Relaxed crystal structures

SrCdPb (C2/m), relaxed in r2SCAN:
{"group": "C2/m", "cell": {"a": 11.881, "b": 5.027, "c": 8.161, "beta": 130.53}, "sites": [["Sr", "4i", 0.0456, 0, 0.3003], ["Cd", "4i", 0.349, 0, 0.912], ["Pb", "4i", 0.3317, 0, 0.2812]]}

BaSrPb (F-43m), relaxed in r2SCAN:
{"group": "F-43m", "cell": {"a": 8.291}, "sites": [["Pb", "4a", 0, 0, 0], ["Sr", "4c", 0.25, 0.25, 0.25], ["Ba", "4d", 0.75, 0.75, 0.75]]}

NaYPb (F-43m), relaxed in r2SCAN:
{"group": "F-43m", "cell": {"a": 7.3}, "sites": [["Pb", "4a", 0, 0, 0], ["Y", "4c", 0.25, 0.25, 0.25], ["Na", "4d", 0.75, 0.75, 0.75]]}

SrCaPb (R-3m), relaxed in r2SCAN:
{"group": "R-3m", "cell": {"a": 5.532, "c": 27.176}, "sites": [["Ca", "6c", 0, 0, 0.1274], ["Sr", "6c", 0, 0, 0.3773], ["Pb", "6c", 0, 0, 0.2468]]}

NaScPb (F-43m), relaxed in r2SCAN:
{"group": "F-43m", "cell": {"a": 7.053}, "sites": [["Pb", "4a", 0, 0, 0], ["Sc", "4c", 0.25, 0.25, 0.25], ["Na", "4d", 0.75, 0.75, 0.75]]}
